Relaxed structures from a DFT study of an adatom of Te on free-standing monolayer 2H-MoTe2

They can include metastable forms and reference structures, such as a clean host or a free molecule. Learned potentials proposed many of the starting structures, and made any amorphous part.

A slab (Mo36Te73, charge -1, net moment 1 μB), relaxed in HSE06:
109
Lattice="21.0747 0 0 -10.5374 18.2512 0 0 0 20" pbc="T T F"
Te 0 2.046 7.046
Te 3.515 2.047 7.044
Te 10.542 2.024 7.03
Te 14.046 2.024 7.029
Te -1.755 5.074 7.035
Te 1.757 5.099 7.026
Te 5.268 5.074 7.036
Te 8.78 5.068 7.033
Te 12.294 5.071 7.041
Te 15.809 5.068 7.034
Te -3.512 8.115 7.043
Te -0.001 8.117 7.038
Te 3.514 8.117 7.037
Te 7.026 8.115 7.044
Te 10.538 8.115 7.03
Te 14.05 8.115 7.03
Te -5.262 11.153 7.026
Te -1.752 11.152 7.031
Te 1.756 11.152 7.044
Te 5.265 11.152 7.031
Te 8.775 11.153 7.026
Te -7.012 14.2 7.01
Te 0.005 14.184 7.031
Te 3.507 14.184 7.031
Te 10.524 14.2 7.01
Te -5.197 17.214 6.972
Te -1.725 17.223 7.023
Te 1.756 17.225 7.04
Te 5.237 17.223 7.023
Te 8.707 17.212 6.969
Te 7.03 2.01 7.057
Te 17.559 2.009 7.057
Te 12.294 11.173 7.059
Te -3.512 14.193 7.066
Te 7.024 14.193 7.066
Te -8.782 17.293 7.163
Mo 3.739 0.01 8.827
Mo 20.844 0.006 8.826
Mo 8.799 3.041 8.82
Mo 12.294 3.034 8.819
Mo 15.79 3.04 8.82
Mo -1.758 3.059 8.823
Mo 1.76 3.109 8.829
Mo 5.272 3.058 8.824
Mo -3.513 6.083 8.822
Mo 0 6.096 8.826
Mo 3.513 6.097 8.826
Mo 7.027 6.083 8.822
Mo 10.531 6.091 8.819
Mo 14.057 6.091 8.819
Mo -1.751 9.135 8.824
Mo 1.757 9.124 8.826
Mo 5.264 9.135 8.824
Mo 8.792 9.135 8.821
Mo 12.294 9.118 8.818
Mo 15.797 9.135 8.821
Mo -3.509 12.14 8.824
Mo 7.022 12.14 8.824
Mo -6.988 12.193 8.819
Mo -0.005 12.167 8.826
Mo 3.518 12.167 8.826
Mo 10.5 12.194 8.819
Mo 12.293 15.109 8.813
Mo -5.291 15.239 8.826
Mo -1.725 15.212 8.825
Mo 1.756 15.189 8.824
Mo 5.237 15.212 8.824
Mo 8.803 15.239 8.825
Mo -3.478 18.194 8.821
Mo 0.006 18.249 8.821
Mo 3.506 18.249 8.821
Mo 6.99 18.192 8.821
Te -8.783 17.292 10.385
Te -0.006 2.046 10.61
Te 3.521 2.047 10.613
Te 7.033 2.01 10.587
Te 10.543 2.026 10.61
Te 14.046 2.026 10.61
Te 17.556 2.009 10.586
Te -1.758 5.074 10.613
Te 1.757 5.1 10.63
Te 5.271 5.074 10.613
Te 8.782 5.067 10.608
Te 12.294 5.071 10.598
Te 15.806 5.067 10.607
Te -3.516 8.114 10.602
Te -0.002 8.117 10.614
Te 3.515 8.117 10.614
Te 7.029 8.115 10.602
Te 10.54 8.115 10.609
Te 14.048 8.115 10.609
Te -5.267 11.153 10.618
Te -1.754 11.151 10.619
Te 1.756 11.152 10.608
Te 5.266 11.152 10.619
Te 8.78 11.153 10.618
Te 12.294 11.172 10.58
Te -7.023 14.201 10.631
Te -3.513 14.193 10.586
Te 0.005 14.186 10.619
Te 3.507 14.186 10.619
Te 7.026 14.193 10.586
Te 10.536 14.201 10.631
Te -1.724 17.226 10.622
Te 1.756 17.228 10.604
Te 5.237 17.226 10.622
Te -5.192 17.219 10.681
Te 8.703 17.217 10.682
Te -8.783 17.179 13.031

A slab (Mo36Te73, charge -2), relaxed in HSE06:
109
Lattice="21.0747 0 0 -10.5374 18.2512 0 0 0 20" pbc="T T F"
Te -5.236 17.241 7.034
Te 8.666 17.176 6.953
Te 7.049 2.01 7.112
Te 10.553 2.022 7.078
Te 14.066 2.014 7.071
Te 17.6 1.964 7.133
Te 3.564 2.077 7.059
Te 15.833 5.05 7.082
Te -1.734 5.052 7.068
Te 1.778 5.116 7.061
Te 5.278 5.091 7.099
Te 8.794 5.072 7.074
Te 12.311 5.066 7.093
Te -3.509 8.107 7.091
Te 0 8.108 7.094
Te 3.515 8.132 7.075
Te 7.032 8.124 7.096
Te 10.547 8.118 7.077
Te 14.058 8.112 7.073
Te -5.269 11.158 7.072
Te -1.765 11.153 7.073
Te 1.744 11.153 7.09
Te 5.256 11.154 7.074
Te 8.773 11.158 7.067
Te 12.29 11.183 7.115
Te -7.034 14.218 7.051
Te -3.538 14.209 7.124
Te -0.012 14.182 7.074
Te 3.487 14.174 7.067
Te 7.011 14.189 7.13
Te 10.516 14.21 7.057
Te -1.737 17.222 7.063
Te 1.745 17.218 7.091
Te 5.215 17.2 7.062
Te 0.093 2.018 7.165
Te -8.836 17.339 7.261
Mo 3.725 0.1 8.882
Mo 12.314 3.021 8.863
Mo 15.804 3.022 8.864
Mo -1.707 3.07 8.871
Mo 5.288 3.058 8.874
Mo 8.82 3.053 8.866
Mo 1.911 3.153 8.88
Mo -3.488 6.071 8.866
Mo 0.009 6.075 8.872
Mo 3.504 6.133 8.873
Mo 7.053 6.091 8.869
Mo 10.54 6.09 8.864
Mo 14.079 6.088 8.863
Mo -1.756 9.139 8.868
Mo 1.763 9.13 8.871
Mo 5.257 9.143 8.87
Mo 8.802 9.146 8.867
Mo 12.304 9.116 8.864
Mo 15.796 9.135 8.865
Mo -3.518 12.142 8.869
Mo 7.014 12.122 8.87
Mo -6.987 12.211 8.865
Mo -0.022 12.167 8.87
Mo 3.505 12.168 8.87
Mo 10.483 12.202 8.866
Mo 12.282 15.107 8.865
Mo -1.733 15.221 8.869
Mo 1.743 15.174 8.868
Mo 5.196 15.202 8.87
Mo -5.33 15.26 8.874
Mo 8.796 15.257 8.876
Mo 6.986 18.095 8.869
Mo -3.48 18.18 8.867
Mo -0.009 18.242 8.866
Mo 3.5 18.241 8.866
Mo 10.142 18.2 8.883
Te -8.835 17.344 10.384
Te 0.08 2.029 10.597
Te 7.055 2.009 10.626
Te 17.594 1.965 10.604
Te 15.831 5.05 10.647
Te 5.282 5.094 10.646
Te 12.312 5.066 10.635
Te -3.512 8.106 10.642
Te -0.002 8.11 10.647
Te 7.035 8.124 10.641
Te 12.291 11.18 10.617
Te -3.536 14.207 10.62
Te 7.008 14.187 10.616
Te 1.745 17.22 10.642
Te 10.555 2.023 10.652
Te 14.065 2.016 10.658
Te 3.569 2.079 10.703
Te -1.739 5.055 10.672
Te 1.777 5.122 10.691
Te 8.797 5.071 10.659
Te 3.516 8.135 10.668
Te 10.55 8.117 10.652
Te 14.057 8.111 10.655
Te -5.273 11.157 10.662
Te -1.765 11.152 10.665
Te 1.743 11.154 10.651
Te 5.256 11.153 10.666
Te 8.776 11.157 10.67
Te -7.043 14.217 10.689
Te -0.011 14.183 10.664
Te 3.485 14.175 10.672
Te 10.525 14.209 10.684
Te -5.224 17.243 10.718
Te -1.735 17.224 10.673
Te 5.212 17.203 10.675
Te 8.654 17.177 10.804
Te -8.761 17.186 13.047

A slab (Mo36Te73), relaxed in rev-vdW-DF2:
109
Lattice="21.2289 0 0 -10.6145 18.3848 0 0 0 20" pbc="T T F"
Te -0.007 2.062 6.941
Te 3.546 2.062 6.941
Te -7.062 14.283 6.941
Te 10.601 14.283 6.941
Te -5.286 17.359 6.941
Te 8.826 17.36 6.941
Te 7.074 2.041 6.985
Te 10.616 2.042 6.969
Te 14.152 2.042 6.969
Te 17.694 2.041 6.985
Te -1.771 5.114 6.967
Te 1.769 5.101 6.992
Te 5.31 5.115 6.967
Te 8.846 5.108 6.969
Te 12.384 5.107 6.977
Te 15.922 5.107 6.969
Te -3.536 8.172 6.98
Te 0.001 8.172 6.974
Te 3.537 8.172 6.974
Te 7.074 8.172 6.98
Te 10.614 8.17 6.969
Te 14.154 8.17 6.969
Te -5.302 11.229 6.967
Te -1.768 11.236 6.974
Te 1.769 11.235 6.984
Te 5.306 11.236 6.974
Te 8.84 11.229 6.967
Te 12.383 11.237 6.985
Te -3.543 14.302 6.992
Te 0 14.298 6.974
Te 3.538 14.298 6.974
Te 7.081 14.302 6.991
Te -8.845 17.363 7.033
Te -1.761 17.361 6.967
Te 1.77 17.361 6.98
Te 5.3 17.361 6.967
Mo 10.61 0.004 8.783
Mo 14.158 0.004 8.783
Mo 3.627 0.051 8.764
Mo 21.142 0.051 8.765
Mo 1.77 3.028 8.78
Mo -1.749 3.077 8.778
Mo 5.288 3.078 8.778
Mo 8.854 3.069 8.78
Mo 12.384 3.058 8.782
Mo 15.914 3.069 8.781
Mo -0.012 6.132 8.785
Mo 3.551 6.132 8.785
Mo 7.077 6.123 8.783
Mo 10.61 6.131 8.782
Mo 14.158 6.131 8.782
Mo 17.69 6.122 8.783
Mo -1.763 9.196 8.787
Mo 1.769 9.186 8.788
Mo 5.301 9.196 8.787
Mo 8.851 9.194 8.783
Mo 12.384 9.182 8.781
Mo 15.916 9.194 8.783
Mo -3.541 12.243 8.785
Mo 7.079 12.244 8.785
Mo -7.055 12.266 8.778
Mo -0.006 12.26 8.788
Mo 3.543 12.26 8.788
Mo 10.593 12.266 8.778
Mo 12.384 15.218 8.764
Mo -5.339 15.339 8.78
Mo -1.759 15.33 8.785
Mo 1.769 15.313 8.787
Mo 5.298 15.329 8.785
Mo 8.877 15.338 8.78
Mo -3.536 18.361 8.778
Mo 7.075 18.361 8.778
Te -8.844 17.363 10.407
Te -0.009 2.048 10.61
Te 3.548 2.048 10.61
Te 7.074 2.041 10.575
Te 10.615 2.044 10.595
Te 14.153 2.044 10.595
Te 17.694 2.041 10.575
Te -1.772 5.108 10.599
Te 1.769 5.094 10.578
Te 5.311 5.109 10.599
Te 8.847 5.106 10.595
Te 12.384 5.107 10.587
Te 15.921 5.106 10.595
Te -3.539 8.17 10.589
Te 0 8.169 10.6
Te 3.538 8.17 10.6
Te 7.077 8.17 10.589
Te 10.616 8.17 10.595
Te 14.151 8.17 10.595
Te -5.307 11.231 10.599
Te -1.77 11.236 10.6
Te 1.769 11.235 10.593
Te 5.308 11.236 10.6
Te 8.845 11.231 10.599
Te 12.383 11.238 10.575
Te -7.076 14.288 10.61
Te -3.549 14.306 10.578
Te -0.001 14.3 10.6
Te 3.54 14.3 10.6
Te 7.088 14.306 10.578
Te 10.615 14.288 10.61
Te -5.297 17.369 10.61
Te -1.766 17.366 10.599
Te 1.769 17.365 10.589
Te 5.304 17.365 10.599
Te 8.837 17.368 10.61
Te -8.841 17.361 13.059

A slab (Mo36Te73, charge -1, net moment 1 μB), relaxed in rev-vdW-DF2:
109
Lattice="21.2289 0 0 -10.6145 18.3848 0 0 0 20" pbc="T T F"
Te -0.006 2.062 6.942
Te 3.545 2.062 6.943
Te -7.062 14.284 6.94
Te 10.601 14.284 6.94
Te -5.286 17.36 6.942
Te 8.825 17.36 6.942
Te 7.075 2.041 6.981
Te 10.616 2.043 6.965
Te 14.152 2.043 6.965
Te 17.693 2.041 6.981
Te -1.77 5.114 6.966
Te 1.77 5.102 6.987
Te 5.309 5.114 6.966
Te 8.846 5.108 6.964
Te 12.384 5.108 6.972
Te 15.922 5.108 6.964
Te -3.536 8.173 6.974
Te 0.002 8.173 6.97
Te 3.537 8.173 6.97
Te 7.075 8.173 6.975
Te 10.614 8.171 6.964
Te 14.154 8.171 6.964
Te -5.301 11.231 6.965
Te -1.767 11.236 6.969
Te 1.77 11.236 6.979
Te 5.306 11.236 6.969
Te 8.84 11.231 6.965
Te 12.384 11.238 6.98
Te -3.543 14.303 6.988
Te 0.001 14.298 6.97
Te 3.538 14.298 6.97
Te 7.082 14.303 6.988
Te -8.845 17.363 7.047
Te -1.761 17.362 6.965
Te 1.77 17.361 6.974
Te 5.3 17.362 6.965
Mo 10.614 0.004 8.776
Mo 14.154 0.004 8.776
Mo 3.636 0.054 8.767
Mo 21.133 0.055 8.767
Mo 1.769 3.032 8.777
Mo -1.752 3.075 8.774
Mo 5.291 3.075 8.774
Mo 8.854 3.069 8.774
Mo 12.384 3.059 8.774
Mo 15.914 3.069 8.774
Mo -0.008 6.134 8.779
Mo 3.547 6.134 8.779
Mo 7.08 6.125 8.776
Mo 10.61 6.132 8.774
Mo 14.158 6.132 8.774
Mo 17.688 6.125 8.776
Mo -1.763 9.197 8.779
Mo 1.77 9.187 8.781
Mo 5.302 9.197 8.779
Mo 8.851 9.193 8.776
Mo 12.384 9.184 8.773
Mo 15.917 9.193 8.776
Mo -3.538 12.246 8.779
Mo 7.077 12.246 8.779
Mo -7.057 12.267 8.773
Mo -0.005 12.26 8.781
Mo 3.545 12.26 8.781
Mo 10.596 12.267 8.773
Mo 12.384 15.208 8.766
Mo -5.336 15.337 8.777
Mo -1.759 15.327 8.779
Mo 1.77 15.315 8.779
Mo 5.299 15.327 8.779
Mo 8.876 15.337 8.777
Mo -3.535 18.364 8.774
Mo 7.074 18.364 8.774
Te -8.845 17.362 10.396
Te 7.076 2.042 10.568
Te 10.616 2.045 10.585
Te 14.153 2.045 10.585
Te 17.692 2.042 10.568
Te -0.01 2.054 10.606
Te 3.549 2.053 10.605
Te -1.772 5.111 10.588
Te 1.77 5.097 10.572
Te 5.311 5.111 10.588
Te 8.847 5.107 10.585
Te 12.384 5.108 10.576
Te 15.921 5.107 10.585
Te -3.539 8.171 10.58
Te 0 8.172 10.59
Te 3.539 8.172 10.59
Te 7.078 8.171 10.58
Te 10.616 8.171 10.585
Te 14.152 8.171 10.585
Te -5.306 11.231 10.588
Te -1.769 11.236 10.591
Te 1.77 11.236 10.583
Te 5.308 11.236 10.591
Te 8.845 11.231 10.588
Te 12.384 11.238 10.567
Te -7.072 14.285 10.607
Te -3.547 14.305 10.571
Te 0 14.3 10.59
Te 3.539 14.3 10.59
Te 7.086 14.305 10.571
Te 10.611 14.285 10.607
Te -5.291 17.367 10.606
Te -1.763 17.365 10.589
Te 1.77 17.364 10.581
Te 5.302 17.365 10.589
Te 8.831 17.368 10.606
Te -8.844 17.353 13.06

A slab (Mo36Te73, charge -2), relaxed in rev-vdW-DF2:
109
Lattice="21.2289 0 0 -10.6145 18.3848 0 0 0 20" pbc="T T F"
Te 8.756 17.322 6.926
Te 10.62 2.036 7.042
Te 14.162 2.031 7.039
Te 3.569 2.09 7.011
Te -1.757 5.097 7.034
Te 1.78 5.138 7.023
Te 5.311 5.121 7.049
Te 8.849 5.107 7.031
Te 15.939 5.094 7.038
Te -3.537 8.17 7.05
Te 3.54 8.182 7.044
Te 10.619 8.177 7.039
Te 14.157 8.174 7.034
Te -5.308 11.238 7.031
Te -1.776 11.237 7.034
Te 5.299 11.239 7.033
Te 8.837 11.241 7.031
Te -7.076 14.313 7.011
Te -0.006 14.29 7.039
Te 3.524 14.288 7.034
Te 10.596 14.311 7.011
Te 1.762 17.346 7.042
Te 5.274 17.343 7.03
Te -5.269 17.361 6.979
Te -1.753 17.352 7.027
Te 0.055 2.046 7.087
Te 7.083 2.028 7.07
Te 17.714 2.002 7.076
Te 12.392 5.107 7.052
Te -0.002 8.17 7.054
Te 7.078 8.178 7.056
Te 1.762 11.238 7.052
Te 12.379 11.261 7.063
Te -3.557 14.311 7.078
Te 7.072 14.301 7.081
Te -8.872 17.448 7.2
Mo 8.867 3.079 8.847
Mo 12.393 3.051 8.846
Mo 15.922 3.056 8.847
Mo -3.53 6.118 8.849
Mo 10.605 6.132 8.847
Mo 14.177 6.134 8.846
Mo 8.858 9.21 8.849
Mo 12.391 9.192 8.845
Mo 15.911 9.202 8.847
Mo -7.049 12.289 8.844
Mo 10.574 12.292 8.846
Mo 12.376 15.218 8.839
Mo -3.523 18.316 8.847
Mo 0.001 18.371 8.848
Mo 3.522 18.37 8.849
Mo 3.762 0.091 8.854
Mo -1.739 3.085 8.851
Mo 1.868 3.147 8.858
Mo 5.303 3.083 8.853
Mo 0.01 6.12 8.853
Mo 3.527 6.15 8.855
Mo 7.095 6.125 8.85
Mo -1.771 9.209 8.851
Mo 1.771 9.198 8.854
Mo 5.3 9.215 8.853
Mo -3.544 12.234 8.851
Mo 7.065 12.225 8.852
Mo -0.021 12.254 8.853
Mo 3.541 12.259 8.853
Mo -1.75 15.332 8.851
Mo 1.763 15.301 8.851
Mo 5.26 15.323 8.853
Mo -5.358 15.374 8.852
Mo 8.87 15.378 8.854
Mo 7.067 18.272 8.85
Mo 10.291 18.357 8.855
Te -8.869 17.452 10.385
Te 0.043 2.048 10.626
Te 7.088 2.027 10.629
Te 17.71 2.003 10.623
Te 12.393 5.108 10.64
Te -3.541 8.169 10.648
Te 7.081 8.178 10.646
Te 12.38 11.26 10.63
Te -3.559 14.311 10.628
Te 7.074 14.301 10.627
Te 10.621 2.038 10.652
Te 14.162 2.033 10.655
Te 3.573 2.088 10.703
Te -1.761 5.098 10.668
Te 1.78 5.14 10.691
Te 5.314 5.121 10.657
Te 8.852 5.106 10.666
Te 15.936 5.094 10.656
Te -0.004 8.171 10.652
Te 3.541 8.184 10.664
Te 10.622 8.178 10.654
Te 14.155 8.174 10.658
Te -5.314 11.238 10.665
Te -1.778 11.237 10.67
Te 1.761 11.239 10.655
Te 5.3 11.239 10.673
Te 8.843 11.242 10.668
Te -7.088 14.315 10.684
Te -0.007 14.292 10.665
Te 3.523 14.289 10.672
Te 10.609 14.313 10.685
Te 1.761 17.349 10.657
Te 5.273 17.346 10.672
Te -5.264 17.366 10.725
Te -1.753 17.355 10.672
Te 8.755 17.324 10.784
Te -8.812 17.316 13.074
